Relaxed structures: amorphous Hf71Ba17Al12 oxynitride with 25% N

A learned potential made each cell by melting and quenching, and DFT then relaxed it at 0 K.

A cell of the glass, with its volume free (Al5Ba6Hf27N15O45), relaxed in r2SCAN+rVV10:
98
Lattice="11.0329 0 0 0 11.0329 0 0 0 11.0329" pbc="T T T"
Hf 3.004 10.705 0.144
N 5.446 0.887 0.343
O 0.097 1.605 0.298
O 8.493 3.245 0.268
N 5.869 3.808 0.514
Hf 2.526 5.876 0.563
Hf 8.186 7.729 0.562
Hf 9.74 4.894 0.783
O 0.465 5.996 0.824
Hf 4.903 7.913 0.981
Hf 7.015 2.074 1.246
Hf 0.245 8.071 1.157
O 2.988 1.575 1.305
N 6.675 9.299 1.348
O 6.491 6.644 1.511
O 1.465 9.788 1.494
Hf 1.192 2.659 1.606
O 9.442 8.857 1.732
Al 6.233 4.92 1.92
O 4.037 9.69 1.938
O 9.125 6.38 1.967
Ba 9.878 0.202 2.146
O 10.537 3.63 2.109
O 2.391 4.331 2.126
N 3.466 6.91 2.244
O 7.341 3.74 2.749
O 7.506 0.816 2.792
O 5.28 1.727 2.758
Hf 5.821 10.667 2.833
O 0.827 7.713 3.075
Hf 2.574 8.71 3.097
N 1.22 1.567 3.342
O 5.101 4.829 3.29
Al 3.35 5.295 3.264
Hf 3.36 1.562 3.469
Ba 8.117 8.115 3.946
Ba 10.943 5.288 3.963
Hf 6.129 2.989 4.238
O 4.026 10.939 4.285
O 6.357 9.898 4.601
N 4.138 2.843 4.835
O 3.663 8.211 4.781
O 1.551 9.761 4.776
O 9.953 10.269 4.817
N 2.454 5.244 4.872
Hf 0.575 0.708 5.106
O 9.961 7.15 5.369
Ba 5.308 6.347 5.467
Al 2.73 3.525 5.703
O 6.298 1.467 5.795
O 10.145 1.988 5.778
Hf 10.877 8.8 5.841
O 6.454 4.086 5.895
Al 2.669 8.99 5.934
Hf 5.147 10.811 6.124
N 1.79 1.976 6.224
O 7.153 7.525 6.719
O 1.549 7.896 6.738
Ba 8.454 0.313 6.763
Hf 2.02 5.893 6.772
Al 0.214 2.787 6.869
Hf 5.161 2.949 7.036
N 0.496 4.598 7.097
O 3.425 9.987 7.084
O 0.628 10.621 7.06
N 3.516 4.368 7.239
O 4.214 1.214 7.308
O 9.875 8.741 7.559
O 6.184 9.999 7.668
Ba 9.174 6.211 7.82
O 4.238 7.293 7.822
Hf 2.331 0.568 7.958
Hf 6.16 8.025 8.281
O 0.502 2.211 8.557
O 8.408 3.1 8.693
O 6.316 5.851 8.783
O 2.08 6.078 8.891
N 5.367 3.353 9.019
Hf 4.295 5.277 9.014
Hf 10.808 9.697 9.031
O 9.674 0.231 9.059
Hf 1.27 4.083 9.113
Hf 3.015 8.203 9.351
N 1.812 9.99 9.471
O 3.086 1.199 9.741
Hf 7.138 4.218 9.83
O 7.341 8.502 9.849
Hf 9.667 2.041 9.96
O 10.66 4.129 10.122
N 4.499 9.358 10.298
N 2.858 4.084 10.433
O 10.132 8.346 10.404
O 8.365 5.85 10.51
N 4.193 6.673 10.55
Hf 6.493 10.382 10.638
Hf 4.339 2.577 10.712
O 8.097 0.769 11.002
O 1.915 7.786 10.984

A cell of the glass, with its volume free (Al5Ba7Hf27N15O46), relaxed in r2SCAN+rVV10:
100
Lattice="11.2394 0 0 0 11.2394 0 0 0 11.2394" pbc="T T T"
Ba 6.357 1.371 0.061
Hf 9.437 4.358 0.075
N 1.088 4.935 0.073
O 3.586 1.609 0.37
Hf 2.631 3.383 0.376
Hf 5.809 4.946 0.397
O 2.035 10.487 0.404
N 3.792 4.895 0.567
O 0.21 8.611 0.598
Ba 10.915 0.441 0.831
O 7.827 5.003 0.955
N 10.229 6.201 1.069
Al 7.836 9.173 1.099
N 4.327 8.525 1.384
Hf 2.274 8.761 1.382
N 10.298 3.361 1.638
O 5.746 3.309 1.752
N 9.287 9.938 1.852
O 8.057 7.626 1.975
O 6.533 10.083 1.959
Hf 0.347 4.883 2.118
Hf 10.222 8.022 2.059
O 5.96 6.2 2.249
O 1.964 3.58 2.299
N 8.008 1.625 2.529
Al 7.748 5.821 2.587
O 1.218 7.227 2.666
Hf 5.802 8.153 2.82
Al 9.231 2.886 3.071
O 2.014 9.696 3.233
Hf 7.923 10.967 3.216
Ba 3.56 5.604 3.258
Hf 6.413 2.767 3.521
N 8.116 4.245 3.722
O 10.37 8.015 4.117
O 0.102 4.605 4.176
O 7.765 6.713 4.246
Ba 4.303 10.881 4.239
O 4.481 2.234 4.314
O 4.517 8.063 4.332
O 6.925 9.265 4.294
Ba 1.836 2.457 4.477
O 5.427 4.569 4.496
Hf 1.133 8.422 4.5
O 6.681 0.681 4.643
O 10.224 2.088 4.679
O 9.216 10.429 4.721
Hf 8.564 8.386 5.011
Hf 7.034 5.203 5.447
Hf 10.554 0.289 5.744
O 6.8 2.999 5.74
O 0.583 10.005 5.701
Hf 10.356 4.136 5.838
O 3.059 4.428 5.798
N 2.263 7.388 5.837
Hf 4.671 3.249 6.112
O 6.02 6.85 6.299
Hf 7.515 1.253 6.401
Hf 4.267 7.929 6.374
O 8.7 5.041 6.624
O 11.043 5.936 6.65
O 3.986 9.906 6.661
N 3.558 1.717 6.948
O 0.766 3.598 6.918
Hf 1.911 5.682 6.926
O 8.815 8.025 6.908
O 9.155 0.159 7.136
O 8.898 2.674 7.345
O 0.324 1.024 7.383
O 5.872 4.485 7.432
N 6.348 0.823 7.897
O 3.721 6.396 7.88
Hf 4.447 0.088 8.026
Hf 9.563 6.457 8.035
Hf 1.988 2.234 8.144
Hf 5.896 6.425 8.398
O 5.547 8.422 8.374
Ba 0.926 9.694 8.477
Hf 7.511 3.852 8.586
Hf 9.999 1.594 8.747
Ba 8 9.68 8.706
O 1.31 6.047 8.878
N 7.797 5.813 8.976
O 2.482 0.523 9.142
O 10.4 7.854 9.246
N 2.611 3.806 9.327
O 10.346 5.103 9.53
O 0.269 2.581 9.628
Al 0.769 4.34 9.571
O 9.976 11.195 9.784
O 8.758 2.804 10.007
Hf 3.168 5.862 10.034
N 4.644 10.566 10.003
O 6.206 3.667 10.105
N 5.137 6.528 10.303
Hf 5.104 8.648 10.613
Al 3.208 0.154 10.747
Hf 0.251 6.87 10.694
O 2.279 7.583 10.766
O 7.047 8.875 10.857

A cell of the glass, with its volume free (Al4Ba7Hf29N16O47), relaxed in r2SCAN+rVV10:
103
Lattice="11.3978 0 0 0 11.3978 0 0 0 11.3978" pbc="T T T"
Hf 9.459 5.509 0.026
N 7.052 1.496 0.182
Hf 8.964 2.25 0.164
O 4.02 0.937 0.35
N 7.279 5.651 0.303
O 3.193 9.454 0.302
O 8.896 10.282 0.538
O 1.292 11.359 0.488
Hf 5.282 2.373 0.806
N 11.101 9.244 0.942
N 11.313 5.721 1.015
Hf 1.978 5.9 1.022
N 9.211 7.355 1.166
O 10.228 1.025 1.318
O 5.5 8.701 1.272
Hf 4.647 10.611 1.305
N 5.125 4.494 1.634
Hf 1.659 9.657 1.604
Hf 7.321 7.848 1.651
N 9.137 3.866 1.836
O 1.622 7.614 2.085
Hf 7.12 4.774 2.205
Hf 10.897 7.499 2.238
N 1.878 4.352 2.398
Hf 9.791 10.447 2.438
O 4.101 2.321 2.541
Ba 1.622 1.403 2.624
Hf 11.147 4.432 2.622
O 5.779 0.155 2.8
O 7.926 9.401 2.797
O 3.224 10.336 2.837
O 6.844 2.869 3.187
Hf 3.764 4.297 3.241
N 6.963 6.524 3.201
O 0.366 10.642 3.256
Hf 8.841 2.265 3.455
N 8.889 0.303 3.807
O 10.882 2.742 3.797
O 10.886 5.955 3.779
O 10.25 8.75 3.773
O 3.898 6.167 3.932
Hf 7.105 10.636 4.143
Hf 5.195 1.796 4.171
O 5.517 9.286 4.398
Hf 5.451 7.211 4.579
O 3.582 0.666 4.886
Hf 3.654 10.021 5.027
N 4.167 3.328 5.065
O 1.841 9.234 5.147
Hf 11.384 9.731 5.198
O 6.492 0.893 5.41
O 8.774 2.749 5.36
Ba 8.958 6.348 5.58
Ba 1.787 6.416 5.685
Hf 10.935 2.747 5.892
O 1.356 3.67 5.958
O 6.408 6.411 6.011
O 4.047 7.998 6.038
O 7.998 10.275 5.973
N 0.804 1.018 6.126
Hf 2.624 2.105 6.104
O 11.06 7.911 6.238
Hf 8.151 1.037 6.683
O 4.144 10.442 6.998
O 10.41 4.358 7.135
O 10.876 10.21 7.202
Ba 5.331 4.596 7.327
N 9.909 1.714 7.478
Al 4.575 8.811 7.499
Al 7.614 9.575 7.497
Al 11.249 0.48 7.653
O 8.686 8.174 7.707
O 7.28 2.488 7.773
O 2.96 5.576 7.935
O 3.136 2.142 7.964
O 6.242 8.634 8.024
O 7.881 5.273 8.203
Hf 10.705 8.405 8.191
Hf 8.974 3.589 8.318
O 7.605 11.102 8.398
Ba 5.336 1.284 8.832
O 1.051 7.751 8.845
Ba 1.131 3.518 8.98
Hf 7.579 7.076 9.076
O 3.797 8.487 9.053
O 0.442 0.483 9.313
Hf 2.669 6.767 9.387
O 5.642 6.54 9.494
Ba 2.72 10.887 9.626
O 10.179 9.572 9.795
O 9.594 6.972 9.906
O 9.279 0.814 10.227
N 9.595 3.746 10.251
O 5.039 3.455 10.452
O 1.797 5.321 10.508
Hf 7.562 10.925 10.538
N 7.448 8.54 10.648
Hf 5.292 8.556 10.603
N 5.527 10.544 10.591
Hf 10.861 11.135 11.001
Hf 5.324 5.301 11.127
Al 9.44 8.569 11.141
O 3.775 6.693 11.313

A cell of the glass, with its volume free (Al5Ba6Hf27N15O45), relaxed in r2SCAN+rVV10:
98
Lattice="11.1588 0 0 0 11.1588 0 0 0 11.1588" pbc="T T T"
O 0.604 6.215 0.125
O 2.833 4.981 0.154
Al 6.989 10.703 0.281
O 2.46 1.22 0.416
O 5.084 2.305 0.397
O 10.058 4.093 0.41
O 10.626 1.272 0.473
Hf 0.91 4.245 0.482
Al 4.179 0.806 0.709
O 5.602 4.876 0.808
O 8.423 6.401 0.917
O 5.303 8.158 0.873
Ba 10.67 9.662 1.26
Hf 7.316 8.009 1.403
N 8.351 2.666 1.61
Hf 6.385 3.218 1.785
N 6.806 10.158 2.009
Hf 9.019 4.858 2.061
N 0.924 3.167 2.189
Ba 3.978 6.087 2.263
N 3.918 0.167 2.414
Hf 4.874 9.442 2.447
Hf 10.359 1.937 2.473
Hf 2.309 1.691 2.583
O 8.779 8.553 2.843
N 7.301 4.603 3.128
O 6.254 7.416 3.106
O 9.085 0.451 3.23
O 0.711 0.614 3.297
N 5.995 2.015 3.418
O 10.006 5.946 3.447
O 3.489 8.282 3.441
O 0.123 8.913 3.586
N 3.358 3.009 3.663
Hf 7.7 10.152 3.85
Al 4.868 0.618 4.011
N 9.766 3.258 3.967
Hf 7.889 2.171 4.139
Al 6.611 5.995 4.067
Ba 1.437 4.624 4.436
Hf 9.88 7.76 4.479
N 5.502 9.996 4.484
O 5.119 5.434 4.833
Hf 0.598 10.381 4.914
Hf 4.779 3.241 5.055
Hf 9.16 4.721 5.232
O 7.963 6.459 5.152
O 7.648 0.548 5.296
Hf 3.813 8.774 5.293
O 8.447 8.934 5.385
N 2.504 10.348 5.484
O 7.302 3.529 5.621
N 4.58 1.222 5.777
O 10.656 6.136 5.857
O 10.67 0.45 6.109
O 2.672 7.065 6.114
O 11.102 8.733 6.103
O 0.934 3.417 6.503
N 3.712 4.035 6.641
O 5.17 7.846 6.582
Hf 6.242 0.234 6.722
Hf 7.303 7.749 6.716
O 9.443 3.656 6.947
Hf 4.554 5.872 6.989
Hf 0.863 7.117 6.96
Hf 3.081 0.342 7.141
Hf 10.817 2.083 7.185
O 6.564 5.672 7.397
O 6.919 9.64 7.504
Hf 7.452 3.664 7.776
N 7.032 1.668 7.889
N 1.624 1.464 8.048
Hf 2.295 3.596 8.034
O 8.729 7.592 7.964
O 2.805 9.743 8.134
Ba 9.447 10.035 8.187
O 4.8 0.215 8.268
O 1.312 5.51 8.262
O 0.728 7.907 8.817
N 3.989 5.917 9.032
O 10.239 1.489 9.069
O 3.79 2.741 9.295
O 6.178 3.634 9.382
O 8.681 3.776 9.382
Ba 5.067 8.748 9.404
Al 1.727 9.259 9.382
Hf 5.683 1.616 9.471
Ba 9.589 6.098 9.748
O 1.057 3.304 9.921
Hf 2.134 6.49 9.932
Hf 0.983 1.23 10.063
O 0.63 10.395 10.066
Hf 4.579 4.389 10.314
O 2.671 8.311 10.521
O 7.538 0.998 10.582
Hf 9.076 2.361 10.686
O 7.881 9.236 10.921
O 5.26 10.981 10.868

A cell of the glass, with its volume free (Al5Ba7Hf27N15O46), relaxed in r2SCAN+rVV10:
100
Lattice="11.3081 0 0 0 11.3081 0 0 0 11.3081" pbc="T T T"
O 9.589 3.472 0.132
N 1.909 3.297 0.228
Hf 6.562 10.824 0.17
O 7.758 1.161 0.315
N 4.909 0.882 0.658
O 3.746 9.037 0.698
Hf 2.948 5.02 0.991
Hf 8.667 7.462 0.959
Al 8.525 4.545 1.113
Hf 6.053 2.498 1.28
O 4.467 3.715 1.509
O 4.121 6.651 1.474
Ba 10.502 11.228 1.464
O 2.538 0.343 1.564
O 9.449 5.814 1.895
O 10.046 8.48 1.954
N 6.183 10.192 1.988
Hf 1.992 2.364 2.207
O 7.641 3.492 2.182
O 7.066 7.457 2.157
Hf 5.14 8.494 2.196
Hf 4.408 0.272 2.698
O 2.059 4.416 2.745
O 0.208 1.979 2.837
O 5.763 1.718 3.167
Ba 1.886 8.107 3.171
N 3.986 9.705 3.543
O 3.164 1.659 3.695
Al 10.24 8.635 3.73
O 11.285 10.027 3.678
Ba 10.653 4.493 3.876
Ba 4.932 4.309 3.987
O 5.261 7.306 3.969
Hf 7.299 7.057 4.194
Ba 7.818 1.657 4.359
O 8.623 8.636 4.457
O 11.003 7.217 4.57
N 7.771 5.266 4.715
Ba 1.255 0.472 5.08
Hf 4.762 8.856 5.225
O 6.256 10.525 5.453
O 2.943 8.049 5.577
O 0.816 3.179 5.958
O 6.594 7.837 6.057
O 6.396 3.135 6.207
O 3.748 3.966 6.193
Hf 7.794 9.525 6.161
O 9.249 10.969 6.224
N 9.338 2.996 6.294
O 0.619 9.151 6.407
Hf 7.891 4.544 6.613
Hf 11.098 7.152 6.633
Al 2.146 4.008 6.706
O 1.25 5.591 6.905
Al 5.153 3.896 7.212
N 9.753 5.654 7.214
O 9.541 8.561 7.193
O 4.585 9.15 7.239
Al 10.625 10.034 7.171
O 11.294 0.417 7.414
Hf 2.502 8.702 7.443
Hf 9.392 1.362 7.455
Hf 10.926 3.924 7.486
N 5.824 5.545 7.717
Ba 5.217 0.316 7.888
O 2.372 10.611 7.938
Hf 5.717 7.567 8.111
O 7.169 9.613 8.12
N 0.834 7.61 8.501
O 7.803 1.128 8.641
N 1.864 3.64 8.553
O 4.944 2.977 8.692
N 3.517 7.342 8.724
O 7.853 7.181 8.751
N 10.254 2.492 8.904
N 7.927 4.244 8.872
Hf 1.984 5.834 9.069
O 10.496 10.024 9.084
Hf 0.957 0.129 9.219
Hf 8.692 8.938 9.223
Hf 9.187 5.76 9.301
O 11.147 5.015 9.511
O 2.788 1.018 9.783
Hf 6.089 5.047 9.79
Hf 3.274 3.056 9.864
Hf 8.242 2.517 10.021
O 5.111 10.292 10.125
O 5.782 7.094 10.16
N 3.854 5.068 10.306
Hf 0.521 8.165 10.347
O 9.874 7.528 10.458
Hf 0.078 3.161 10.551
O 1.484 9.95 10.583
O 0.194 1.147 10.8
Hf 3.883 7.393 10.767
O 6.553 3.384 10.861
N 1.784 6.724 11.072
O 8.028 9.311 11.092
Hf 3.431 10.942 11.14
O 7.904 5.705 11.156

A cell of the glass, with its volume free (Al4Ba7Hf29N16O47), relaxed in r2SCAN+rVV10:
103
Lattice="11.2493 0 0 0 11.2493 0 0 0 11.2493" pbc="T T T"
Hf 5.003 10.158 0.047
Ba 3.767 6.434 0.218
Hf 10.546 7.391 0.199
Hf 1.65 9.523 0.231
N 4.671 0.827 0.43
N 5.982 3.403 0.36
O 6.654 6.794 0.531
Hf 7.734 8.647 0.474
O 10.857 9.462 0.684
Ba 10.765 0.93 0.85
N 10.828 5.425 0.775
O 1.292 7.617 1.009
O 3.609 9.06 0.995
Hf 1.548 3.845 1.438
O 8.452 10.427 1.359
O 1.901 11.165 1.378
N 7.92 4.713 1.817
N 8.876 7.62 1.932
O 6.053 9.657 1.855
Hf 3.521 0.898 2.156
O 7.957 1.597 2.214
Hf 6.511 2.962 2.32
O 2.139 5.498 2.334
O 2.878 2.723 2.399
N 11.088 3.063 2.478
Hf 9.936 4.74 2.515
Hf 7.159 6.438 2.578
O 5.16 6.838 2.716
Hf 9.839 9.417 2.692
Al 1.243 7.068 2.801
Hf 4.341 8.646 3.019
Hf 7.153 11.121 2.973
N 5.478 1.188 3.11
O 0.154 8.458 3.287
O 10.443 0.097 3.353
O 3.497 10.664 3.643
O 11.161 5.961 3.677
O 2.684 7.786 3.704
O 6.257 4.295 3.849
O 8.328 9.54 4.108
Hf 10.762 1.942 4.238
O 9.2 4.079 4.409
Ba 3.714 5.081 4.413
O 7.456 6.628 4.722
N 5.443 8.993 4.696
O 1.287 1.285 4.772
Ba 1.233 10.015 4.896
Hf 4.781 0.309 4.987
O 6.862 0.161 5.084
O 0.608 3.597 5.519
Hf 7.419 4.631 5.49
Hf 10.785 5.26 5.53
Hf 7.413 8.461 5.629
O 9.514 1.411 5.753
N 4.004 2.001 5.8
Al 7.879 1.045 6.171
Hf 4.325 8.639 6.335
Hf 1.961 2.238 6.431
O 7.113 2.675 6.399
O 5.657 4.802 6.569
O 3.534 6.764 6.641
O 9.071 5.14 6.71
N 0.163 6.574 6.9
N 4.232 10.651 6.879
O 2.196 8.933 7.065
Hf 5.166 2.848 7.258
N 8.559 7.937 7.307
N 6.055 8.677 7.347
O 1.378 0.436 7.436
O 3.074 3.817 7.402
O 7.731 0.173 7.703
O 0.668 2.721 8.026
Ba 9.379 2.915 8.048
Hf 4.3 5.598 8.086
Hf 1.598 7.295 8.195
Hf 5.884 10.622 8.242
Hf 9.75 6.493 8.276
Hf 2.623 10.373 8.411
Ba 9.958 9.968 8.591
O 5.568 1.475 8.783
Hf 7.096 7.685 8.915
Al 0.835 1.232 9.081
O 5.034 3.923 9.055
N 2.556 5.814 9.148
O 10.878 4.843 9.165
O 7.905 5.689 9.161
Hf 1.759 3.952 9.258
O 5.336 6.758 9.292
O 2.616 1.917 9.412
O 11.23 7.566 9.447
O 10.316 1.046 9.485
O 4.257 10.488 9.503
O 2.365 8.692 9.673
O 1.223 10.912 9.929
N 6.684 9.643 10.074
N 8.856 7.867 10.239
Hf 4.388 2.491 10.415
Ba 7.696 1.181 10.675
O 8.841 3.519 10.665
Al 10.449 4.223 10.738
O 0.562 3.093 10.887
Hf 7.314 4.867 11.041
O 2.968 3.885 11.085
